Relaxed surfaces of Na2GdCl5 (Pnma)

Miller indices refer to the conventional cell with roughly a = 12.0 Å, b = 8.2 Å, c = 7.6 Å. A slab's termination, or an adsorbate's site, needn't be the most stable one. Unless it was free, the lattice is the bulk crystal's, which may come from another functional.

A (101) slab (40 Cl, 8 Gd and 16 Na atoms, net moment 56 μB), relaxed in r2SCAN:
64
Lattice="8.2494 0 0 0 14.2463 0 0 0 27.6646" pbc="T T F"
Cl 2.062 4.018 7.805
Cl 6.187 11.278 7.819
Cl 6.187 7.561 8.127
Cl 2.062 7.83 8.617
Na 4.282 13.068 8.713
Na 8.092 13.068 8.713
Cl 4.504 1.752 8.876
Cl 7.87 1.752 8.876
Na 0.108 5.919 8.906
Na 4.017 5.919 8.906
Gd 2.062 2.42 9.917
Gd 6.187 9.519 9.939
Cl 0.379 10.729 10.111
Cl 3.746 10.729 10.111
Cl 2.062 13.911 10.076
Cl 6.187 13.4 10.603
Cl 6.187 4.478 10.716
Cl 2.062 4.96 10.959
Gd 6.187 1.812 11.136
Gd 2.062 8.747 11.118
Cl 4.512 7.633 11.172
Cl 7.862 7.633 11.172
Cl 0.383 2.256 12.152
Cl 3.741 2.256 12.152
Cl 6.187 10.405 12.626
Na 4.213 12.495 12.683
Na 8.161 12.495 12.683
Na 0.018 5.264 12.961
Na 4.107 5.264 12.961
Cl 2.062 10.565 13.189
Cl 2.062 7.3 13.466
Cl 6.187 0.389 13.582
Cl 2.062 13.857 14.082
Cl 6.187 6.947 14.199
Cl 6.187 3.681 14.475
Na 4.143 8.982 14.703
Na 8.231 8.982 14.703
Na 0.088 1.752 14.982
Na 4.037 1.752 14.982
Cl 2.062 3.841 15.038
Cl 4.508 11.99 15.513
Cl 7.866 11.99 15.513
Gd 6.187 5.499 16.547
Cl 0.387 6.613 16.492
Cl 3.738 6.613 16.492
Gd 2.062 12.434 16.529
Cl 6.187 9.286 16.705
Cl 2.062 9.769 16.948
Cl 2.062 0.847 17.061
Cl 6.187 0.335 17.589
Cl 4.504 3.517 17.554
Cl 7.87 3.517 17.554
Gd 2.062 4.727 17.725
Gd 6.187 11.827 17.747
Na 4.233 8.328 18.758
Na 8.141 8.328 18.758
Cl 0.379 12.494 18.788
Cl 3.745 12.494 18.788
Na 0.157 1.178 18.952
Na 3.967 1.178 18.952
Cl 6.187 6.417 19.048
Cl 2.062 6.686 19.538
Cl 2.062 2.968 19.846
Cl 6.187 10.228 19.86

A (100) slab (20 Cl, 4 Gd and 8 Na atoms, net moment 28 μB), relaxed in r2SCAN:
32
Lattice="7.6646 0 0 0 8.2494 0 0 0 26.4863" pbc="T T F"
Cl 5.466 6.187 7.755
Cl 5.12 2.062 8.056
Na 7.007 0.045 8.652
Na 7.007 4.08 8.652
Cl 2.576 4.484 9.052
Cl 2.576 7.89 9.052
Cl 0.504 2.062 10.028
Gd 3.275 2.062 10.014
Gd 4.407 6.187 10.207
Cl 7.262 6.187 10.532
Cl 5.133 0.359 11.21
Cl 5.133 3.766 11.21
Cl 2.8 6.187 12.432
Na 0.306 4.153 12.456
Na 0.306 8.221 12.456
Cl 2.486 2.062 12.642
Cl 6.318 6.187 13.844
Na 4.138 0.028 14.03
Na 4.138 4.096 14.03
Cl 6.632 2.062 14.055
Cl 1.3 4.484 15.276
Cl 1.3 7.89 15.276
Cl 3.429 2.062 15.954
Gd 0.574 2.062 16.28
Cl 4.337 6.187 16.459
Gd 7.107 6.187 16.473
Cl 6.408 0.359 17.434
Cl 6.408 3.766 17.434
Na 3.175 4.169 17.834
Na 3.175 8.205 17.834
Cl 1.288 6.187 18.43
Cl 1.634 2.062 18.731

A (001) slab (40 Cl, 8 Gd and 16 Na atoms, net moment 56 μB), relaxed in r2SCAN with the first 24 atoms held:
64
Lattice="8.2494 0 0 0 12.0088 0 0 0 29.6654" pbc="T T F"
Gd 6.187 6.082 12.268
Cl 6.187 0.082 12.487
Na 4.149 9.899 12.736
Na 8.225 9.899 12.736
Na 0.025 2.11 13.097
Na 4.1 2.11 13.097
Cl 2.062 11.927 13.347
Gd 2.062 5.927 13.566
Cl 6.187 8.171 14.001
Cl 4.499 4.932 14.166
Cl 7.875 4.932 14.166
Cl 2.062 8.555 14.311
Cl 2.062 2.551 15.355
Cl 4.499 10.936 15.499
Cl 7.875 10.936 15.499
Cl 6.187 2.166 15.665
Gd 2.062 11.932 16.1
Cl 2.062 5.923 16.319
Na 0.025 8.114 16.569
Na 4.1 8.114 16.569
Na 4.149 3.895 16.929
Na 8.225 3.895 16.929
Cl 6.187 6.086 17.179
Gd 6.187 0.077 17.398
Cl 2.062 2.46 7.572
Cl 4.374 11.109 7.692
Cl 8 11.109 7.692
Cl 6.187 2.373 8.158
Cl 2.062 6.129 8.495
Gd 2.062 0.071 8.62
Na 0.136 3.985 9.07
Na 3.988 3.985 9.07
Na 0.134 8.003 9.093
Na 3.991 8.003 9.093
Cl 6.187 6.12 9.43
Gd 6.187 0.167 9.636
Cl 2.062 9.832 10.16
Cl 6.187 9.52 10.312
Cl 0.355 1.108 10.43
Cl 3.769 1.108 10.43
Cl 6.187 3.5 11.557
Cl 0.363 7.105 11.692
Cl 3.762 7.105 11.692
Cl 2.062 3.878 11.807
Cl 2.062 9.882 17.858
Cl 0.363 1.1 17.973
Cl 3.762 1.1 17.973
Cl 6.187 9.505 18.108
Cl 0.355 7.113 19.235
Cl 3.769 7.113 19.235
Cl 6.187 3.516 19.353
Cl 2.062 3.828 19.506
Gd 6.187 6.171 20.03
Cl 6.187 0.115 20.236
Na 0.134 1.999 20.572
Na 3.991 1.999 20.572
Na 0.136 9.989 20.596
Na 3.988 9.989 20.596
Gd 2.062 6.076 21.045
Cl 2.062 0.124 21.17
Cl 6.187 8.378 21.507
Cl 4.374 5.105 21.974
Cl 8 5.105 21.974
Cl 2.062 8.464 22.093

A (011) slab (40 Cl, 8 Gd and 16 Na atoms, net moment 56 μB), relaxed in r2SCAN with the first 24 atoms held:
64
Lattice="11.2605 0 0 0 12.0088 0 0 0 26.3126" pbc="T T F"
Gd 10.191 6.082 11.277
Gd 4.561 11.932 11.277
Cl 10.042 0.082 11.438
Cl 4.412 5.923 11.438
Cl 2.032 1.073 11.52
Cl 7.663 4.932 11.52
Cl 1.125 7.077 12.496
Cl 9.012 8.171 12.547
Cl 3.382 9.842 12.547
Cl 6.756 10.936 12.496
Na 5.735 8.114 13.008
Na 0.105 9.899 13.008
Na 11.156 2.11 13.305
Na 5.526 3.895 13.305
Cl 4.505 1.073 13.817
Cl 7.879 2.166 13.766
Cl 2.249 3.838 13.766
Cl 10.135 4.932 13.817
Cl 3.598 7.077 14.793
Cl 9.228 10.936 14.793
Cl 6.848 6.086 14.875
Cl 1.218 11.927 14.875
Gd 6.699 0.077 15.036
Gd 1.069 5.927 15.036
Cl 9.952 0.919 7.963
Cl 4.322 5.085 7.963
Na 5.117 2.379 8.072
Na 10.747 3.625 8.072
Cl 1.954 2.218 8.215
Cl 7.585 3.786 8.215
Cl 8.794 7.012 9.089
Cl 3.164 11.001 9.089
Cl 6.47 0.028 9.314
Cl 0.84 5.976 9.314
Gd 0.665 0.119 9.468
Gd 6.296 5.886 9.468
Cl 5.785 8.488 9.799
Cl 0.155 9.525 9.799
Na 8.196 1.989 10.34
Na 2.566 4.016 10.34
Na 2.724 8.164 10.27
Na 8.354 9.85 10.27
Cl 5.021 2.604 10.8
Cl 10.652 3.4 10.8
Cl 0.609 8.609 15.512
Cl 6.239 9.405 15.512
Na 2.906 2.159 16.043
Na 8.536 3.845 16.043
Na 8.694 7.993 15.973
Na 3.064 10.02 15.973
Cl 11.106 2.484 16.514
Cl 5.476 3.521 16.514
Gd 4.965 6.123 16.844
Gd 10.595 11.89 16.844
Cl 10.421 6.032 16.999
Cl 4.791 11.981 16.999
Cl 8.097 1.008 17.224
Cl 2.466 4.997 17.224
Cl 3.676 8.223 18.098
Cl 9.306 9.791 18.098
Na 0.514 8.384 18.24
Na 6.144 9.63 18.24
Cl 6.939 6.924 18.35
Cl 1.309 11.09 18.35
